Relaxed structures: P21/m MoTe2(001) on I41/amd CaCrO4(100)

2 cells of MoTe2(001) on 1 of CaCrO4(100), with [100] along [001]; the film is strained by +3.2% and −1.2% in the plane and −1.6% along its normal. The learned potential PET-MAD placed the film on the substrate, for up to three pairs of terminations. DFT then relaxed up to 6 Å on each side of the interface, with the rest of the substrate held and the rest of the film rigid, and the same atoms of each slab alone.

The interface (10 Ca, 10 Cr, 8 Mo, 40 O and 16 Te atoms), relaxed in r2SCAN+rVV10:
84
Lattice="6.2562 0 0 0 7.2173 0 0 0 43.2" pbc="T T F"
O 2.572 3.602 6.69
O 2.122 7.202 6.689
O 4.175 1.289 7.864
O 0.521 2.297 7.867
Cr 1.538 3.598 7.92
O 0.517 4.896 7.877
O 4.177 5.907 7.88
Cr 3.156 7.206 7.919
Ca 4.638 3.598 8.04
Ca 0.053 7.207 8.039
O 2.506 3.594 9.259
O 2.188 7.212 9.259
O 5.704 0.003 10.268
O 5.249 3.6 10.268
Ca 3.116 3.607 11.547
Ca 1.578 7.215 11.545
O 3.702 1.297 11.571
O 0.99 2.306 11.578
Cr 6.25 3.605 11.568
O 0.987 4.906 11.568
O 3.708 5.914 11.567
Cr 4.701 7.216 11.567
O 5.702 0 12.861
O 5.247 3.609 12.861
O 2.119 0 13.851
O 2.574 3.609 13.851
Ca 0 0 15.16
Cr 3.128 0 15.16
O 4.138 1.309 15.16
O 0.554 2.299 15.16
Cr 1.564 3.609 15.16
Ca 4.692 3.609 15.16
O 0.554 4.918 15.16
O 4.138 5.908 15.16
O 2.119 0 16.47
O 2.574 3.609 16.47
O 5.702 0 17.459
O 5.247 3.609 17.459
O 3.7 1.304 18.744
O 0.992 2.311 18.749
O 0.99 4.913 18.746
Ca 1.571 0.003 18.76
Cr 4.696 0.003 18.752
Ca 3.117 3.612 18.766
Cr 6.251 3.611 18.752
O 3.7 5.919 18.752
O 5.7 0.007 20.051
O 5.246 3.613 20.052
O 2.163 0.019 21.047
O 2.508 3.626 21.059
Ca 0.046 0.022 22.288
Ca 4.643 3.631 22.28
Cr 3.152 0.022 22.366
O 4.168 1.326 22.412
Cr 1.536 3.63 22.393
O 0.519 4.933 22.444
O 4.169 5.936 22.412
O 0.52 2.328 22.458
O 2.138 0.026 23.622
O 2.568 3.633 23.638
Te 5.264 0.026 25.702
Te 5.243 3.634 25.713
Te 2.131 1.828 26.309
Te 2.131 5.439 26.314
Mo 4.639 1.826 27.629
Mo 4.64 5.445 27.629
Mo 0.62 0.023 27.861
Mo 0.623 3.635 27.855
Te 3.12 0.026 29.126
Te 3.12 3.635 29.117
Te 0.004 1.832 29.782
Te 0.01 5.438 29.78
Te 3.017 1.841 32.491
Te 3.017 5.449 32.491
Te 6.102 0.034 33.105
Te 6.102 3.643 33.105
Mo 3.636 0.032 34.424
Mo 3.636 3.641 34.424
Mo 1.384 1.83 34.627
Mo 1.384 5.439 34.627
Te 5.162 1.831 35.985
Te 5.162 5.439 35.985
Te 2.003 0.028 36.563
Te 2.003 3.637 36.563

The strained slab of P21/m MoTe2(001) alone (8 Mo and 16 Te atoms), relaxed in r2SCAN+rVV10:
24
Lattice="6.2562 0 0 0 7.2173 0 0 0 24" pbc="T T F"
Te 5.196 0.04 6.58
Te 5.198 3.648 6.58
Te 2.101 1.844 7.169
Te 2.102 5.453 7.165
Mo 4.595 1.845 8.507
Mo 4.595 5.452 8.507
Mo 0.576 0.037 8.729
Mo 0.577 3.651 8.73
Te 3.073 0.039 10.009
Te 3.073 3.649 10.013
Te 6.225 1.844 10.649
Te 6.223 5.453 10.652
Te 2.882 1.848 13.387
Te 2.882 5.456 13.387
Te 5.967 0.041 14.001
Te 5.967 3.65 14.001
Mo 3.501 0.04 15.32
Mo 3.501 3.648 15.32
Mo 1.249 1.838 15.523
Mo 1.249 5.446 15.523
Te 5.027 1.838 16.881
Te 5.027 5.447 16.881
Te 1.868 0.036 17.459
Te 1.868 3.644 17.459

The interface (10 Ca, 10 Cr, 8 Mo, 40 O and 16 Te atoms), relaxed in r2SCAN+rVV10:
84
Lattice="6.2562 0 0 0 7.2173 0 0 0 43.2" pbc="T T F"
O 2.572 3.602 6.692
O 2.122 7.202 6.692
O 4.175 1.289 7.866
O 0.521 2.297 7.87
Cr 1.538 3.598 7.923
O 0.517 4.896 7.879
O 4.177 5.907 7.883
Cr 3.156 7.206 7.922
Ca 4.638 3.598 8.042
Ca 0.053 7.207 8.042
O 2.506 3.594 9.262
O 2.188 7.212 9.261
O 5.704 0.003 10.27
O 5.249 3.6 10.271
Ca 3.116 3.607 11.549
Ca 1.578 7.215 11.547
O 3.702 1.297 11.573
O 0.99 2.306 11.581
Cr 6.25 3.605 11.571
O 0.987 4.906 11.57
O 3.708 5.914 11.57
Cr 4.701 7.216 11.569
O 5.702 0 12.864
O 5.247 3.609 12.864
O 2.119 0 13.853
O 2.574 3.609 13.853
Ca 0 0 15.163
Cr 3.128 0 15.163
O 4.138 1.309 15.163
O 0.554 2.299 15.163
Cr 1.564 3.609 15.163
Ca 4.692 3.609 15.163
O 0.554 4.918 15.163
O 4.138 5.908 15.163
O 2.119 0 16.472
O 2.574 3.609 16.472
O 5.702 0 17.462
O 5.247 3.609 17.462
O 3.699 1.302 18.746
Ca 1.571 0.002 18.768
Cr 4.695 0.002 18.754
O 0.989 2.309 18.753
Ca 3.118 3.61 18.763
Cr 6.249 3.61 18.757
O 0.988 4.911 18.751
O 3.699 5.918 18.75
O 5.697 0.004 20.054
O 5.243 3.61 20.055
O 2.518 3.619 21.049
O 2.173 0.008 21.062
Ca 0.038 0.011 22.283
Ca 4.636 3.62 22.29
Cr 3.144 0.011 22.395
O 0.514 2.316 22.423
Cr 1.53 3.62 22.37
O 0.513 4.923 22.415
O 4.16 1.314 22.455
O 4.162 5.926 22.452
O 2.112 0.013 23.64
O 2.545 3.619 23.627
Te 5.61 0.011 25.705
Te 5.598 3.619 25.717
Te 2.462 1.816 26.308
Te 2.462 5.42 26.319
Mo 6.212 1.806 27.633
Mo 6.21 5.432 27.633
Mo 3.969 0.011 27.848
Mo 3.974 3.616 27.861
Te 1.477 0.011 29.134
Te 1.471 3.619 29.119
Te 4.578 1.811 29.782
Te 4.569 5.427 29.776
Te 1.284 1.824 32.498
Te 1.284 5.432 32.498
Te 4.444 0.013 33.115
Te 4.444 3.621 33.115
Mo 0.662 0.015 34.428
Mo 0.662 3.624 34.428
Mo 2.912 1.817 34.64
Mo 2.912 5.426 34.64
Te 5.39 1.819 35.987
Te 5.39 5.427 35.987
Te 2.288 0.015 36.575
Te 2.288 3.624 36.575

The strained slab of P21/m MoTe2(001) alone (8 Mo and 16 Te atoms), relaxed in r2SCAN+rVV10:
24
Lattice="6.2562 0 0 0 7.2173 0 0 0 24" pbc="T T F"
Te 5.496 0.01 6.584
Te 5.498 3.618 6.579
Te 2.327 1.813 7.161
Te 2.329 5.421 7.17
Mo 6.093 1.818 8.511
Mo 6.093 5.419 8.509
Mo 3.854 0.014 8.725
Mo 3.855 3.612 8.725
Te 1.359 0.01 10.013
Te 1.361 3.618 10.016
Te 4.444 5.421 10.644
Te 4.448 1.814 10.652
Te 1.146 1.819 13.382
Te 1.146 5.428 13.382
Te 4.305 0.008 13.999
Te 4.305 3.617 13.999
Mo 0.524 0.011 15.312
Mo 0.524 3.619 15.312
Mo 2.773 1.813 15.524
Mo 2.773 5.421 15.524
Te 5.251 1.814 16.871
Te 5.251 5.423 16.871
Te 2.15 0.011 17.46
Te 2.15 3.619 17.46
